Relaxed point defects in In2SnO5 (Cmc21)

Each is one defect in a periodic cell, named by the atoms that it adds and removes. Nearby atoms may have rearranged, and its site needn't be the most stable one. Unless it was free, the lattice is the bulk crystal's, which may come from another functional.

One O vacancy (In20O49Sn10, charge +2), loosely relaxed in r2SCAN:
79
Lattice="0 0 -10.6093 0 10.6736 0 9.9744 5.3368 0" pbc="T T T"
Sn 5.974 3.87 -9.951
Sn 0 8.897 -9.993
Sn 4.001 9.209 -9.951
Sn 2.006 3.859 -9.947
O 1.992 8.616 -9.852
Sn 7.969 9.193 -9.948
O 7.984 13.951 -9.852
O 0 3.117 -9.822
O 3.98 3.299 -9.844
O 5.994 8.634 -9.844
O 1.916 5.797 -9.419
O 6.064 5.795 -9.391
O 3.906 11.134 -9.39
O 8.053 11.132 -9.419
O 0 8.236 -8.063
O 3.987 8.231 -8.074
O 5.987 13.565 -8.074
O 2.001 2.931 -8.037
In 2.031 7.293 -7.968
In 5.97 7.312 -7.971
O 7.972 8.265 -8.038
In 7.944 12.628 -7.969
In 4.001 12.651 -7.972
In -0.001 2.219 -7.846
O 0.001 0.591 -6.6
O 1.965 5.912 -6.462
O 5.965 5.894 -6.485
O 4.014 11.233 -6.485
O 8.017 11.248 -6.462
O 4.01 3.156 -6.009
In 2.052 3.924 -5.969
In 5.995 3.89 -6.011
O 1.979 8.521 -6.023
O 5.964 8.492 -6.009
In -0.001 9.241 -5.999
In 3.98 9.229 -6.011
In 7.922 9.259 -5.969
O 7.995 13.856 -6.023
O -0.001 3.24 -5.95
Sn -0.001 1.507 -4.687
Sn 5.964 6.79 -4.654
Sn 4.01 12.128 -4.653
O 1.998 2.038 -4.569
Sn 1.986 6.834 -4.637
O 7.976 7.374 -4.569
Sn 7.989 12.169 -4.637
O 0 7.423 -4.515
O 3.976 7.381 -4.535
O 5.999 12.716 -4.535
O 2.037 4.914 -4.061
O 5.991 4.873 -4.088
O 3.976 10.211 -4.088
O 7.932 10.25 -4.061
O 9.972 15.607 -4.071
O 3.989 2.422 -2.753
O 0 2.493 -2.808
O 5.985 7.758 -2.754
In 2.038 3.358 -2.706
In 5.971 3.359 -2.677
O 1.987 7.829 -2.735
In 0.002 8.746 -2.653
In 4.006 8.698 -2.677
In 7.937 8.694 -2.706
O 7.99 13.164 -2.735
O 1.944 4.722 -1.172
O 5.952 4.76 -1.169
O 4.028 10.098 -1.168
O 8.036 10.057 -1.172
In 0.001 1.557 -0.891
O 0 10.183 -0.91
In 2.04 6.731 -0.769
O 0 7.444 -0.8
In 7.935 12.066 -0.77
O 1.988 2.134 -0.695
In 5.981 6.767 -0.714
O 3.995 7.498 -0.688
O 7.987 7.468 -0.696
In 3.993 12.105 -0.713
O 5.98 12.833 -0.689

One O vacancy (In20O49Sn10, charge +1, atomic moments summing to 0.6 μB), loosely relaxed in r2SCAN:
79
Lattice="0 0 -10.6093 0 10.6736 0 9.9744 5.3368 0" pbc="T T T"
Sn 2.007 3.868 -9.954
Sn 7.968 9.202 -9.954
Sn 5.982 3.871 -9.947
Sn 0 9.151 -9.922
Sn 3.993 9.211 -9.947
O 0.001 3.174 -9.85
O 3.988 3.308 -9.844
O 2 8.637 -9.836
O 5.987 8.644 -9.842
O 7.975 13.972 -9.834
O 1.952 5.794 -9.4
O 6.054 5.801 -9.394
O 3.913 11.14 -9.393
O 8.018 11.129 -9.4
O 1.994 2.905 -8.057
O 3.992 8.228 -8.06
O 7.981 8.237 -8.058
O 5.982 13.563 -8.06
In 2.012 7.309 -7.97
In 5.976 7.312 -7.972
O 0 8.21 -8.04
In 7.963 12.644 -7.97
In 3.996 12.652 -7.973
In 0.001 2.067 -7.942
O 0.001 0.551 -6.565
O 1.963 5.904 -6.471
O 5.948 5.889 -6.482
O 4.034 11.228 -6.482
O 8.023 11.238 -6.471
O 0 3.177 -6.013
O 3.995 3.155 -6.006
In 2.019 3.903 -6.001
In 5.987 3.882 -6.008
O 1.993 8.507 -6.005
O 5.979 8.491 -6.008
In 3.989 9.221 -6.008
In 7.955 9.237 -6.001
O 7.981 13.841 -6.005
In 9.973 14.547 -6.004
Sn 0 1.483 -4.687
Sn 5.975 6.787 -4.651
Sn 3.999 12.125 -4.65
O 1.995 2.029 -4.562
Sn 1.99 6.815 -4.64
O 7.979 7.365 -4.562
Sn 7.985 12.149 -4.64
O 0 7.397 -4.517
O 3.984 7.366 -4.531
O 5.991 12.701 -4.531
O 2.025 4.89 -4.083
O 6.006 4.866 -4.084
O 3.962 10.205 -4.084
O 7.942 10.224 -4.083
O 9.972 15.579 -4.087
O 3.988 2.429 -2.755
O 0 2.486 -2.802
O 5.986 7.764 -2.755
In 5.982 3.348 -2.671
In 2.026 3.366 -2.695
O 1.985 7.803 -2.738
In 3.994 8.687 -2.671
In 7.948 8.702 -2.694
O 7.991 13.137 -2.738
In 0.001 8.734 -2.649
O 1.933 4.76 -1.174
O 5.929 4.763 -1.172
O 4.052 10.101 -1.171
O 8.047 10.095 -1.174
O 0.002 10.2 -1.056
In 0.001 1.55 -0.852
O 2 2.157 -0.707
In 1.996 6.776 -0.722
In 5.974 6.772 -0.714
O 3.985 7.5 -0.69
O 7.974 7.492 -0.705
O -0.001 7.557 -0.704
In 3.999 12.11 -0.714
In 7.978 12.11 -0.722
O 5.989 12.835 -0.691

One Sn vacancy (In20O50Sn9, charge -4), relaxed in r2SCAN:
79
Lattice="0 0 -10.6093 0 10.6736 0 9.9744 5.3368 0" pbc="T T T"
Sn 2 3.845 -9.96
O 4.038 3.33 -9.864
Sn 6.012 3.874 -9.945
Sn 3.942 9.213 -9.938
Sn 7.963 9.163 -9.945
O 7.99 13.969 -9.872
Sn 9.965 14.592 -9.92
O 1.966 8.663 -9.831
O 5.918 8.668 -9.824
O 9.968 8.658 -9.834
O 9.607 5.835 -9.452
O 1.92 5.798 -9.41
O 5.839 5.797 -9.378
O 4.027 11.136 -9.372
O 7.999 11.114 -9.387
O 2.071 2.888 -8.125
O 3.912 8.224 -8.056
O 7.91 8.157 -8.107
O 9.96 13.524 -8.109
O 6.031 13.571 -8.07
In 5.937 7.342 -7.969
In 8.016 12.641 -7.956
In 4 12.675 -7.964
In 0.03 1.936 -7.922
In 1.927 7.3 -7.947
O 0.862 11.009 -7.003
O 2.138 5.85 -6.487
O 6.088 5.903 -6.482
O 7.862 11.215 -6.476
O 4.177 11.252 -6.469
O 9.951 8.78 -6.446
O 4.036 3.214 -6.087
O 5.902 8.538 -6.087
In 1.941 3.797 -5.96
In 6.026 3.894 -6.005
O 1.946 8.465 -5.95
In 7.991 9.163 -5.965
In 3.915 9.255 -6.021
O 8.04 13.859 -6.025
In 0.039 9.571 -5.907
Sn 1.988 6.769 -4.664
Sn 7.999 12.142 -4.663
Sn 3.987 12.175 -4.651
Sn 5.997 6.835 -4.648
O 2.105 2.142 -4.535
O 0.003 7.199 -4.469
O 3.995 7.37 -4.544
O 7.87 7.501 -4.548
O 5.99 12.748 -4.545
O 1.984 4.88 -4.059
O 5.89 4.894 -4.08
O 3.949 10.228 -4.082
O 7.916 10.244 -4.06
O 9.693 15.477 -4.017
O 4.049 2.421 -2.682
In 1.942 3.274 -2.712
In 6.001 3.361 -2.669
O 2.015 7.752 -2.746
O 5.915 7.766 -2.687
In 8.017 8.638 -2.716
In 3.967 8.691 -2.675
O 7.942 13.073 -2.729
In 9.968 14.026 -2.685
O 9.965 8.052 -2.37
O 2.162 4.731 -1.187
O 6.104 4.779 -1.167
O 3.968 10.108 -1.166
O 7.828 10.071 -1.169
O 0.2 10.094 -1.144
In 1.962 6.744 -0.73
In 5.932 6.795 -0.694
In 9.938 6.793 -0.721
O 3.936 7.501 -0.662
In 4.009 12.131 -0.691
In 7.979 12.078 -0.714
O 6.005 12.835 -0.664
O 9.961 12.822 -0.729
O 2.024 2.11 -0.598
O 7.894 7.482 -0.649

One Sn vacancy (In20O50Sn9, charge -3, atomic moments summing to 0.8 μB), loosely relaxed in r2SCAN:
79
Lattice="0 0 -10.6093 0 10.6736 0 9.9744 5.3368 0" pbc="T T T"
Sn 2.021 3.85 -9.974
Sn 7.942 9.176 -9.96
O 4.042 3.323 -9.863
Sn 6.014 3.875 -9.948
O 9.968 8.678 -9.851
Sn 3.945 9.212 -9.944
Sn 9.967 14.543 -9.919
O 1.964 8.647 -9.825
O 5.918 8.662 -9.832
O 7.995 13.969 -9.84
O 1.892 5.794 -9.42
O 5.827 5.795 -9.381
O 4.027 11.134 -9.376
O 8.024 11.12 -9.406
O 9.818 5.796 -9.313
O 2.062 2.886 -8.125
O 3.927 8.227 -8.064
O 7.907 8.177 -8.114
O 6.023 13.569 -8.075
In 1.961 7.28 -7.957
In 5.936 7.335 -7.972
In 9.973 7.44 -7.966
In 7.989 12.622 -7.961
In 4.008 12.678 -7.974
O 9.965 13.536 -8.041
O 0.657 0.352 -6.97
O 2.197 5.857 -6.481
O 6.112 5.907 -6.483
O 7.82 11.209 -6.473
O 4.106 11.252 -6.476
O 9.957 8.825 -6.432
O 4.03 3.207 -6.088
O 5.918 8.529 -6.081
In 5.997 3.905 -6.008
O 1.983 8.468 -5.982
In 3.95 9.249 -6.011
O 7.985 13.837 -6.025
In 1.957 3.819 -5.949
In 7.987 9.168 -5.939
In 0 9.325 -5.912
Sn 2.003 6.775 -4.662
Sn 7.977 12.128 -4.659
O 2.085 2.139 -4.565
Sn 6.011 6.832 -4.642
O -0.001 7.256 -4.572
Sn 3.973 12.173 -4.647
O 4.003 7.374 -4.527
O 7.886 7.499 -4.545
O 5.977 12.74 -4.528
O 1.927 4.891 -4.053
O 5.871 4.893 -4.079
O 3.967 10.226 -4.08
O 9.825 15.495 -4.098
O 7.964 10.244 -4.043
O 1.993 7.766 -2.759
O 4.024 2.429 -2.685
In 1.93 3.27 -2.72
In 5.989 3.362 -2.668
O 5.939 7.768 -2.678
In 8.033 8.623 -2.712
In 3.98 8.69 -2.672
O 7.968 13.096 -2.75
In 9.968 14.073 -2.702
O 9.968 8.032 -2.346
O 2.184 4.73 -1.198
O 6.14 4.777 -1.166
O 3.935 10.108 -1.167
O 7.808 10.066 -1.182
O 0.081 10.114 -1.114
In 1.962 6.738 -0.75
In 5.936 6.791 -0.695
In 9.956 6.805 -0.676
O 3.935 7.5 -0.676
In 4.012 12.128 -0.696
In 7.986 12.074 -0.741
O 6.013 12.836 -0.679
O 9.963 12.831 -0.726
O 2.028 2.11 -0.589
O 7.917 7.454 -0.594

One In vacancy (In19O50Sn10, charge -3), loosely relaxed in r2SCAN:
79
Lattice="0 0 -10.6093 0 10.6736 0 9.9744 5.3368 0" pbc="T T T"
O 0.002 3.484 -10.18
Sn 5.996 3.87 -9.956
Sn 0.001 9.248 -9.973
Sn 3.981 9.206 -9.958
O 4.029 3.3 -9.909
Sn 1.974 3.863 -9.929
O 2.005 8.619 -9.852
O 5.949 8.636 -9.91
Sn 8.004 9.198 -9.93
O 7.972 13.955 -9.852
O 1.976 5.821 -9.409
O 5.919 5.797 -9.386
O 4.052 11.133 -9.386
O 7.998 11.156 -9.408
O 9.962 5.739 -9.335
O 2.137 3.069 -8.061
O 0.002 8.21 -8.07
O 3.992 8.233 -8.051
O 7.84 8.408 -8.06
In 1.984 7.317 -7.974
In 6.029 7.342 -7.98
In 3.949 12.678 -7.979
In 7.993 12.653 -7.973
O 5.986 13.569 -8.05
O 0.021 0.675 -6.487
O 1.965 5.883 -6.489
O 5.927 5.89 -6.489
O 4.058 11.226 -6.489
O 8.016 11.222 -6.486
In 1.941 3.832 -6.071
In 8.038 9.171 -6.07
In 0.004 9.374 -6.108
O 3.996 3.153 -5.968
In 5.993 3.874 -6.015
O 1.974 8.495 -6.003
O 5.982 8.491 -5.967
In 3.986 9.21 -6.015
O 8.005 13.834 -6.004
O 0.002 3.351 -5.565
Sn 0.003 1.467 -4.68
Sn 1.983 6.756 -4.655
Sn 7.995 12.097 -4.653
Sn 5.976 6.795 -4.649
O 3.975 7.357 -4.552
Sn 4.003 12.132 -4.65
O 6.004 12.696 -4.553
O 2.036 1.977 -4.487
O 0.002 7.279 -4.489
O 7.944 7.314 -4.489
O 2.134 4.847 -4.086
O 5.983 4.859 -4.089
O 3.99 10.196 -4.089
O 7.842 10.186 -4.085
O 9.966 15.516 -4.097
O 2.001 7.758 -2.759
O 7.976 13.097 -2.758
O 0.003 2.399 -2.714
O 4.024 2.42 -2.745
In 1.971 3.318 -2.669
In 5.993 3.339 -2.673
O 5.955 7.757 -2.745
In 0.002 8.689 -2.694
In 3.984 8.674 -2.674
In 8.01 8.657 -2.669
O 2.161 4.757 -1.184
O 6.061 4.774 -1.182
O 0.015 10.119 -1.221
O 3.923 10.111 -1.183
O 7.819 10.095 -1.183
O 2.024 2.15 -0.689
In 1.99 6.76 -0.721
In 5.976 6.791 -0.703
O 0.001 7.494 -0.716
O 3.976 7.496 -0.721
O 7.954 7.487 -0.691
In 4.001 12.128 -0.703
In 7.985 12.097 -0.719
O 6.001 12.834 -0.72
In 0.002 1.454 -0.518

One In vacancy (In19O50Sn10, charge -2, atomic moments summing to 0.9 μB), loosely relaxed in r2SCAN:
79
Lattice="0 0 -10.6093 0 10.6736 0 9.9744 5.3368 0" pbc="T T T"
O 0.002 3.494 -10.188
Sn 5.992 3.873 -9.958
Sn 3.986 9.21 -9.959
O 4.026 3.301 -9.903
Sn 1.978 3.864 -9.925
O 5.952 8.637 -9.903
Sn 0.002 9.198 -9.938
Sn 8 9.199 -9.925
O 2 8.629 -9.843
O 7.978 13.965 -9.842
O 1.957 5.823 -9.413
O 5.905 5.797 -9.389
O 4.065 11.133 -9.39
O 8.013 11.158 -9.412
O 9.973 5.734 -9.309
O 2.107 3.032 -8.069
O 0.002 8.196 -8.055
O 3.996 8.233 -8.054
O 7.871 8.367 -8.068
O 5.982 13.569 -8.053
In 2.007 7.308 -7.977
In 6.029 7.339 -7.985
In 7.971 12.644 -7.977
In 3.947 12.675 -7.985
O 0.028 0.534 -6.482
O 1.947 5.89 -6.482
O 5.919 5.895 -6.489
O 4.071 11.233 -6.489
O 8.04 11.228 -6.481
In 1.946 3.842 -6.082
In 8.03 9.18 -6.082
O 3.986 3.156 -5.968
In 5.974 3.881 -6.017
O 2.004 8.49 -6.001
O 5.991 8.493 -5.968
In 0.002 9.213 -6.046
In 4.004 9.219 -6.018
O 7.975 13.829 -6.002
O 0.001 3.308 -5.638
Sn 0.002 1.509 -4.68
Sn 1.995 6.763 -4.648
Sn 5.979 6.794 -4.649
Sn 4 12.131 -4.648
Sn 7.982 12.101 -4.647
O 2.022 1.968 -4.505
O 7.957 7.304 -4.508
O 0.002 7.357 -4.525
O 3.979 7.356 -4.537
O 5.999 12.693 -4.537
O 2.093 4.846 -4.093
O 5.984 4.86 -4.091
O 3.986 10.197 -4.091
O 7.878 10.184 -4.094
O 9.972 15.563 -4.113
O 1.982 7.776 -2.759
O 5.965 7.76 -2.75
O 7.996 13.113 -2.759
O 0.002 2.417 -2.716
O 4.014 2.424 -2.749
In 1.986 3.325 -2.667
In 5.989 3.346 -2.673
In 0.001 8.717 -2.669
In 3.989 8.683 -2.673
In 7.993 8.663 -2.667
O 2.187 4.76 -1.182
O 6.09 4.776 -1.182
O 3.896 10.114 -1.183
O 7.796 10.097 -1.181
O 0.004 10.16 -1.158
O 2.018 2.149 -0.689
In 1.996 6.76 -0.723
In 5.975 6.79 -0.704
O 0.001 7.519 -0.73
O 3.976 7.505 -0.723
O 7.959 7.486 -0.69
In 4.002 12.128 -0.703
In 7.98 12.097 -0.721
O 6.001 12.842 -0.722
In 0.001 1.506 -0.546

One interstitial O atom (In20O51Sn10, charge -2), loosely relaxed in r2SCAN:
81
Lattice="0 0 -10.6093 0 10.6736 0 9.9744 5.3368 0" pbc="T T T"
Sn 5.969 3.909 -10.025
Sn 3.978 9.247 -9.959
O 3.967 3.357 -9.888
Sn 1.962 3.868 -9.942
O 2.015 8.621 -9.851
O 5.962 8.642 -9.908
Sn 0.027 9.187 -9.889
Sn 7.933 9.241 -9.915
O 7.96 14.004 -9.909
O 9.937 8.66 -9.807
O 6.176 5.814 -9.458
O 1.939 5.787 -9.382
O 9.926 5.807 -9.371
O 3.97 11.191 -9.421
O 7.888 11.181 -9.375
O 1.985 2.897 -8.054
O 4.049 8.433 -8.058
O 5.942 13.648 -8.118
O 7.919 8.28 -8.046
In 3.983 12.675 -7.975
O 9.896 13.605 -8.04
In 5.88 7.155 -7.875
In 9.904 7.317 -7.945
In 7.938 12.714 -7.949
In 2.485 6.961 -7.796
O 4.285 5.838 -7.149
O 0.217 0.545 -6.47
O 4.043 11.236 -6.478
O 7.792 11.254 -6.478
O 1.424 5.854 -6.401
O 6.885 6.035 -6.375
In 5.772 4.28 -6.309
In 9.927 14.529 -6.057
O 3.995 3.123 -5.998
In 2.011 3.912 -6.023
O 2.009 8.418 -6.018
O 9.946 8.48 -6.009
In 3.963 9.235 -5.978
In 7.963 9.251 -6.005
O 7.844 13.87 -5.987
O 5.958 8.522 -5.91
Sn 0.004 1.459 -4.65
Sn 7.911 12.195 -4.663
Sn 1.936 6.796 -4.634
Sn 6.039 6.834 -4.645
Sn 3.972 12.138 -4.643
O 1.985 2.063 -4.548
O 3.976 7.371 -4.499
O 9.918 12.766 -4.513
O 8.026 7.449 -4.405
O 5.933 12.552 -4.329
O 5.756 4.897 -4.204
O 2.132 4.881 -4.077
O 3.816 10.219 -4.063
O 8.097 10.266 -4.079
O 9.872 15.55 -4.095
In 5.933 3.395 -2.756
O 0.042 2.439 -2.722
O 3.925 2.462 -2.73
In 1.979 3.376 -2.66
O 1.949 7.769 -2.741
O 5.991 7.821 -2.747
In 3.961 8.665 -2.674
In 8.019 8.745 -2.652
O 7.951 13.188 -2.732
In 9.941 14.048 -2.654
O 5.919 4.823 -1.257
O 1.89 4.794 -1.162
O 4.006 10.122 -1.194
O 0.098 10.107 -1.136
O 7.973 10.15 -1.148
O 1.969 2.178 -0.658
In 1.965 6.813 -0.666
In 5.996 6.836 -0.72
In 9.959 6.781 -0.682
O 3.973 7.494 -0.708
O 7.997 7.545 -0.722
In 3.968 12.146 -0.732
In 7.945 12.17 -0.699
O 9.95 12.847 -0.687
O 5.949 12.883 -0.732

One interstitial O atom (In20O51Sn10, charge -1, atomic moments summing to 0.9 μB), loosely relaxed in r2SCAN:
81
Lattice="0 0 -10.6093 0 10.6736 0 9.9744 5.3368 0" pbc="T T T"
Sn 5.949 3.882 -9.984
O 3.953 3.327 -9.859
Sn 1.957 3.893 -9.947
Sn 3.974 9.219 -9.936
Sn 7.927 9.221 -9.936
O 7.947 14 -9.866
Sn 9.942 14.569 -9.95
O 5.951 8.628 -9.825
O 1.963 8.664 -9.848
O 9.937 8.666 -9.843
O 2.043 5.823 -9.387
O 5.997 5.8 -9.421
O 9.919 5.825 -9.386
O 3.945 11.159 -9.398
O 7.981 11.16 -9.397
O 1.965 2.921 -8.062
O 3.951 8.272 -8.059
O 7.951 8.274 -8.056
O 5.952 13.593 -8.09
O 9.937 13.596 -8.065
In 1.978 7.335 -7.958
In 9.924 7.338 -7.957
In 3.957 12.667 -7.973
In 7.944 12.671 -7.974
In 5.953 7.22 -7.915
O 0.208 0.584 -6.468
O 1.709 5.918 -6.469
O 4.856 5.924 -6.499
O 7.052 5.926 -6.483
O 4.022 11.228 -6.486
O 7.878 11.231 -6.486
In 5.953 4.034 -6.131
O 3.975 3.146 -6.021
In 1.999 3.918 -6.018
O 1.947 8.519 -6.002
O 5.954 8.486 -6.004
O 9.958 8.521 -5.999
In 3.953 9.221 -6
In 7.953 9.224 -5.998
O 7.931 13.823 -6.021
In 9.909 14.592 -6.017
Sn 5.954 6.778 -4.753
Sn 3.974 12.152 -4.659
Sn 7.931 12.155 -4.659
Sn 1.953 6.826 -4.645
Sn 9.952 6.829 -4.642
O 1.978 2.058 -4.523
O 3.932 7.434 -4.49
O 7.976 7.436 -4.486
O 5.952 12.695 -4.509
O 9.929 12.731 -4.522
O 2.084 4.899 -4.087
O 5.946 4.877 -4.147
O 3.92 10.234 -4.076
O 7.993 10.238 -4.075
O 9.838 15.572 -4.087
O 5.954 7.757 -2.774
O 3.96 2.454 -2.743
In 1.978 3.376 -2.671
In 5.952 3.371 -2.716
O 1.941 7.8 -2.735
O 9.969 7.801 -2.733
In 3.974 8.691 -2.672
In 7.937 8.693 -2.671
O 7.944 13.132 -2.742
In 9.93 14.047 -2.672
O 1.847 4.797 -1.171
O 5.898 4.786 -1.21
O 0.005 10.136 -1.174
O 4.006 10.113 -1.169
O 7.864 10.115 -1.168
O 1.973 2.19 -0.691
In 1.961 6.811 -0.703
In 5.955 6.8 -0.725
In 9.948 6.815 -0.7
O 3.957 7.516 -0.698
O 7.952 7.519 -0.7
In 3.962 12.13 -0.717
In 7.947 12.13 -0.717
O 5.955 12.858 -0.707
O 9.937 12.862 -0.692

One interstitial Sn atom (In20O50Sn11, charge +4), loosely relaxed in r2SCAN:
81
Lattice="0 0 -10.6093 0 10.6736 0 9.9744 5.3368 0" pbc="T T T"
Sn 2 3.843 -9.953
Sn 5.999 3.89 -10
Sn 4.052 9.135 -9.973
Sn 7.97 9.229 -9.997
Sn 9.917 14.471 -9.974
O 6.002 8.63 -9.902
O 7.966 13.966 -9.9
O 4.002 3.276 -9.842
O 9.969 8.616 -9.842
O 1.997 8.955 -9.503
O 1.97 5.797 -9.43
O 6.048 5.803 -9.432
O 7.861 11.142 -9.435
O 0.39 0.41 -9.218
O 3.599 11.083 -9.217
O 4.054 8.181 -8.083
O 7.932 8.283 -8.065
O 9.911 13.52 -8.083
O 6.036 13.618 -8.064
O 1.997 2.858 -8.049
In 1.995 7.242 -7.989
In 6.009 7.273 -7.989
In 9.858 7.487 -7.97
In 7.957 12.61 -7.99
In 4.11 12.824 -7.97
Sn 1.995 10.576 -7.941
O 0.413 0.537 -6.631
O 1.995 8.985 -6.596
O 3.585 11.209 -6.631
O 6.075 5.889 -6.472
O 7.968 11.223 -6.475
O 2.014 5.983 -6.377
O 3.999 3.132 -6.012
In 1.995 3.894 -6.017
In 6 3.894 -5.982
O 6 8.471 -5.978
O 9.964 8.466 -6.011
In 4.06 9.156 -5.993
In 7.964 9.229 -5.978
O 7.963 13.808 -5.975
In 9.902 14.496 -5.995
Sn 0.033 1.475 -4.641
O 1.997 2.031 -4.555
Sn 5.989 6.779 -4.64
O 8.007 7.326 -4.561
O 0.091 7.422 -4.586
O 3.905 7.418 -4.584
Sn 3.96 12.147 -4.644
Sn 7.981 12.116 -4.643
O 5.961 12.658 -4.574
Sn 1.997 6.666 -4.468
O 4.005 10.217 -4.159
O 9.952 15.555 -4.16
O 1.965 4.766 -4.057
O 5.867 4.866 -4.08
O 8.047 10.203 -4.075
O 3.979 2.385 -2.752
O 5.964 7.781 -2.773
O 8.003 13.119 -2.777
O 0.013 2.387 -2.748
In 5.965 3.329 -2.686
O 1.997 7.812 -2.72
In 4.009 8.743 -2.669
In 8.001 8.668 -2.679
In 9.96 14.081 -2.67
In 1.996 3.263 -2.648
O 2.046 4.697 -1.183
O 5.907 4.766 -1.212
O 8.13 10.104 -1.207
O 4.085 10.137 -1.111
O 9.894 15.474 -1.112
In 1.992 6.677 -0.795
In 7.979 12.105 -0.752
In 0.007 1.471 -0.715
O 1.995 2.129 -0.659
In 5.981 6.769 -0.749
O 0.066 7.518 -0.69
O 3.92 7.519 -0.689
O 7.99 7.488 -0.691
In 3.982 12.144 -0.716
O 5.973 12.825 -0.7

One interstitial Sn atom (In20O50Sn11, charge +2), loosely relaxed in r2SCAN:
81
Lattice="0 0 -10.6093 0 10.6736 0 9.9744 5.3368 0" pbc="T T T"
Sn 1.967 3.832 -9.992
Sn 6.014 3.836 -9.992
Sn 8.003 9.265 -9.957
Sn 9.954 14.6 -9.957
O 0.005 3.331 -9.85
O 3.991 3.345 -9.854
Sn 3.991 9.2 -9.923
O 7.976 14.005 -9.855
O 1.983 8.672 -9.785
O 5.999 8.674 -9.783
O 9.857 5.843 -9.393
O 3.961 11.13 -9.37
O 8.053 11.182 -9.392
O 2.216 5.81 -9.307
O 5.757 5.811 -9.312
O 2.004 2.92 -8.058
O 5.974 13.597 -8.059
In 0.032 1.993 -7.96
O 3.99 8.018 -8.047
O 8.064 8.319 -8.039
In 3.989 12.636 -7.955
In 7.946 12.673 -7.96
O 9.89 13.657 -8.041
Sn 3.988 5.375 -7.948
In 1.814 7.471 -7.95
In 6.163 7.469 -7.95
O 0.067 0.585 -6.457
O 2.186 5.917 -6.528
O 5.818 5.916 -6.527
O 4.036 11.223 -6.457
O 7.997 11.264 -6.459
O 0.005 3.172 -5.98
O 3.987 3.151 -5.965
O 1.97 8.517 -6.006
O 6.007 8.518 -6.006
In 3.987 9.216 -5.99
In 8.012 9.269 -5.967
O 7.97 13.85 -5.98
In 9.938 14.602 -5.966
In 1.972 3.851 -5.943
In 6.002 3.851 -5.942
Sn 2.004 6.828 -4.621
Sn 5.98 6.825 -4.623
Sn 9.969 6.808 -4.616
O 7.968 7.375 -4.555
Sn 3.992 12.122 -4.608
Sn 7.99 12.146 -4.617
O 1.993 2.035 -4.499
O 0.015 7.377 -4.546
O 3.992 7.389 -4.543
O 5.99 12.706 -4.502
O 1.965 4.9 -4.09
O 5.99 4.899 -4.088
O 3.955 10.201 -4.069
O 8.006 10.226 -4.057
O 9.896 15.562 -4.056
O 3.99 2.471 -2.729
In 1.987 3.373 -2.659
In 5.994 3.371 -2.659
O 2.004 7.785 -2.737
O 5.98 7.784 -2.739
O 9.957 7.798 -2.737
In 0.012 8.705 -2.654
In 3.993 8.704 -2.652
In 7.97 8.704 -2.657
O 7.999 13.135 -2.735
O 6.086 4.81 -1.151
O 0.096 10.134 -1.172
O 7.94 10.133 -1.174
O 1.916 4.81 -1.149
O 4.03 10.095 -1.142
O 1.995 2.172 -0.704
In 1.999 6.819 -0.705
In 5.979 6.819 -0.705
In 9.951 6.803 -0.719
O 0.02 7.532 -0.656
O 3.989 7.512 -0.662
O 7.958 7.534 -0.66
In 3.988 12.1 -0.716
In 8.001 12.139 -0.72
O 5.983 12.848 -0.704

One interstitial Sn atom (In20O50Sn11, charge +3, atomic moments summing to 0.8 μB), loosely relaxed in r2SCAN:
81
Lattice="0 0 -10.6093 0 10.6736 0 9.9744 5.3368 0" pbc="T T T"
Sn 2 3.849 -9.953
Sn 5.997 3.89 -10
Sn 4.055 9.138 -9.975
Sn 7.971 9.23 -9.996
Sn 9.914 14.473 -9.976
O 6.006 8.629 -9.902
O 7.962 13.966 -9.898
O 4.004 3.284 -9.842
O 9.968 8.625 -9.841
O 1.996 8.949 -9.523
O 1.966 5.802 -9.429
O 6.048 5.804 -9.43
O 7.852 11.143 -9.434
O 0.353 0.414 -9.233
O 3.629 11.088 -9.233
O 1.997 2.863 -8.05
O 4.056 8.176 -8.083
O 7.932 8.288 -8.064
O 9.91 13.515 -8.084
O 6.036 13.622 -8.063
In 1.996 7.252 -7.99
In 6.011 7.277 -7.988
In 9.858 7.485 -7.969
In 7.957 12.613 -7.99
In 4.109 12.822 -7.97
Sn 1.995 10.591 -7.94
O 0.38 0.539 -6.617
O 1.995 8.982 -6.583
O 3.621 11.212 -6.618
O 6.091 5.888 -6.473
O 7.965 11.222 -6.476
O 2.018 5.981 -6.384
O 3.999 3.141 -6.011
In 1.993 3.896 -6.022
In 5.999 3.894 -5.984
O 6.003 8.471 -5.978
O 9.963 8.475 -6.009
In 4.059 9.156 -5.992
In 7.964 9.229 -5.979
O 7.961 13.809 -5.974
In 9.904 14.495 -5.993
Sn 0.031 1.469 -4.643
O 1.997 2.029 -4.555
Sn 5.991 6.779 -4.64
O 8.004 7.327 -4.555
O 0.083 7.412 -4.584
O 3.914 7.409 -4.584
Sn 3.963 12.142 -4.646
Sn 7.981 12.115 -4.644
O 5.964 12.66 -4.571
Sn 1.998 6.667 -4.476
O 4.007 10.211 -4.152
O 9.952 15.548 -4.151
O 1.962 4.765 -4.058
O 5.867 4.864 -4.079
O 8.037 10.202 -4.073
O 3.98 2.385 -2.751
O 5.968 7.779 -2.769
O 7.999 13.116 -2.775
O 0.013 2.386 -2.746
In 5.964 3.326 -2.685
O 1.997 7.807 -2.72
In 4.009 8.735 -2.67
In 8.002 8.665 -2.677
In 9.961 14.072 -2.67
In 1.996 3.262 -2.648
O 2.049 4.702 -1.187
O 5.911 4.768 -1.214
O 8.133 10.105 -1.208
O 4.098 10.133 -1.121
O 9.884 15.47 -1.121
In 1.993 6.685 -0.788
In 7.977 12.106 -0.751
In 0.006 1.465 -0.71
O 1.995 2.13 -0.66
In 5.983 6.771 -0.747
O 0.058 7.513 -0.692
O 3.927 7.515 -0.689
O 7.99 7.489 -0.692
In 3.983 12.138 -0.712
O 5.973 12.826 -0.703
